Relaxed surfaces of MnAlPt2 (I4/mmm)

Miller indices refer to the conventional cell with roughly a = 4.0 Å, c = 7.2 Å. A slab's termination, or an adsorbate's site, needn't be the most stable one. Unless it was free, the lattice is the bulk crystal's, which may come from another functional.

A (112) slab (5 Al, 5 Mn and 10 Pt atoms, net moment 22.3 μB), relaxed in r2SCAN:
20
Lattice="4.5749 0 0 0 5.6925 0 0 0 23.1933" pbc="T T F"
Mn 2.307 2.846 6.948
Al 2.305 0 7.16
Pt 0.024 1.407 7.237
Pt 0.024 4.286 7.237
Al 0.084 2.846 9.326
Mn 0.076 0 9.393
Pt 2.36 1.43 9.36
Pt 2.36 4.262 9.36
Al 2.804 0 11.597
Pt 0.517 1.432 11.597
Mn 2.804 2.846 11.597
Pt 0.517 4.261 11.597
Mn 0.957 0 13.8
Pt 3.248 1.43 13.833
Pt 3.248 4.262 13.833
Al 0.949 2.846 13.868
Al 3.303 0 16.033
Pt 1.01 1.407 15.957
Pt 1.01 4.286 15.957
Mn 3.301 2.846 16.245

A (213) slab (16 Al, 16 Mn and 32 Pt atoms, net moment 71.2 μB), relaxed in r2SCAN:
64
Lattice="4.5749 0 0 -1.0333 17.6495 0 0 0 25.7793" pbc="T T F"
Mn -0.398 17.587 7.194
Pt 2.897 1.331 7.68
Pt -0.047 10.267 7.74
Al 0.535 2.719 7.892
Al 2.205 11.478 7.916
Pt 2.761 4.077 8.32
Pt -0.125 12.949 8.326
Mn 2.125 14.325 8.323
Mn 0.431 5.508 8.375
Pt 2.682 6.838 9.014
Pt -0.198 15.665 8.966
Al 0.269 8.223 9.209
Al 2.003 17.009 9.2
Pt 2.418 9.573 9.625
Pt 0.651 0.8 9.704
Mn 2.915 2.169 10.075
Mn 0.121 10.993 10.086
Pt 0.598 3.568 10.377
Pt 2.359 12.397 10.376
Al 2.885 4.948 10.695
Al 0.073 13.75 10.724
Pt 0.564 6.322 11.049
Pt 2.312 15.138 11.039
Mn 2.856 7.698 11.446
Mn 0.045 16.512 11.452
Pt 3.364 0.232 11.824
Pt 0.561 9.048 11.831
Al 2.8 10.462 12.134
Al 1.059 1.647 12.201
Pt 3.333 3.013 12.547
Pt 0.51 11.83 12.562
Mn 1.042 4.386 12.883
Mn 2.795 13.204 12.896
Pt 3.328 5.76 13.217
Pt 0.504 14.577 13.233
Al 1.038 7.129 13.645
Al 2.778 15.943 13.579
Pt 3.277 8.542 13.949
Pt 0.474 17.358 13.955
Mn 3.792 1.078 14.327
Mn 0.981 9.892 14.333
Pt 1.525 2.452 14.741
Pt 3.274 11.268 14.731
Al 3.764 3.84 15.055
Al 0.952 12.642 15.085
Pt 1.478 5.193 15.403
Pt 3.24 14.022 15.402
Mn 3.716 6.597 15.694
Mn 0.922 15.422 15.705
Pt 3.186 16.79 16.075
Pt 1.42 8.017 16.154
Al 1.834 0.581 16.579
Al 3.568 9.367 16.57
Pt 4.036 1.925 16.814
Pt 1.156 10.753 16.765
Mn 3.407 12.083 17.404
Mn 1.712 3.265 17.456
Pt 3.962 4.641 17.453
Pt 1.077 13.513 17.46
Al 1.632 6.113 17.863
Al 3.302 14.871 17.888
Pt 3.884 7.323 18.039
Pt 0.94 16.259 18.099
Mn 4.235 0.004 18.585

A (114) slab (14 Al, 14 Mn and 28 Pt atoms, net moment 62.2 μB), relaxed in r2SCAN:
56
Lattice="5.6925 0 0 0 13.4511 0 0 0 24.8903" pbc="T T F"
Mn 0 0.541 7.253
Al 2.846 0.681 7.453
Pt 1.409 9.104 8.128
Pt 4.283 9.104 8.128
Pt 1.403 2.599 8.162
Pt 4.289 2.599 8.162
Mn 0 4.797 8.301
Mn 2.846 11.213 8.321
Al 0 11.088 8.707
Al 2.846 4.606 8.793
Pt 1.411 13.193 9.359
Pt 4.282 13.193 9.359
Pt 1.424 6.61 9.497
Pt 4.269 6.61 9.497
Mn 2.846 1.916 10.227
Al 0 1.954 10.187
Mn 0 8.723 10.232
Al 2.846 8.766 10.166
Pt 1.403 4.082 10.933
Pt 4.29 4.082 10.933
Pt 1.435 10.861 10.997
Pt 4.257 10.861 10.997
Al 0 6.244 11.669
Mn 2.846 6.23 11.66
Mn 0 12.988 11.67
Al 2.846 12.968 11.711
Pt 1.416 1.657 12.445
Pt 4.277 1.657 12.445
Pt 1.437 8.382 12.445
Pt 4.255 8.382 12.445
Mn 0 3.776 13.221
Al 2.846 3.796 13.18
Al 0 10.52 13.221
Mn 2.846 10.534 13.23
Pt 1.435 5.903 13.894
Pt 4.257 5.903 13.894
Pt 1.403 12.682 13.958
Pt 4.29 12.682 13.958
Al 0 1.359 14.703
Mn 2.846 1.397 14.663
Mn 0 8.041 14.659
Al 2.846 7.999 14.725
Pt 1.424 10.155 15.393
Pt 4.269 10.155 15.393
Pt 1.411 3.571 15.532
Pt 4.282 3.571 15.532
Al 2.846 12.158 16.097
Al 0 5.676 16.183
Mn 2.846 5.551 16.569
Mn 0 11.967 16.589
Pt 1.403 0.714 16.728
Pt 4.289 0.714 16.728
Pt 1.409 7.661 16.762
Pt 4.283 7.661 16.762
Al 2.846 2.632 17.437
Mn 0 2.772 17.637
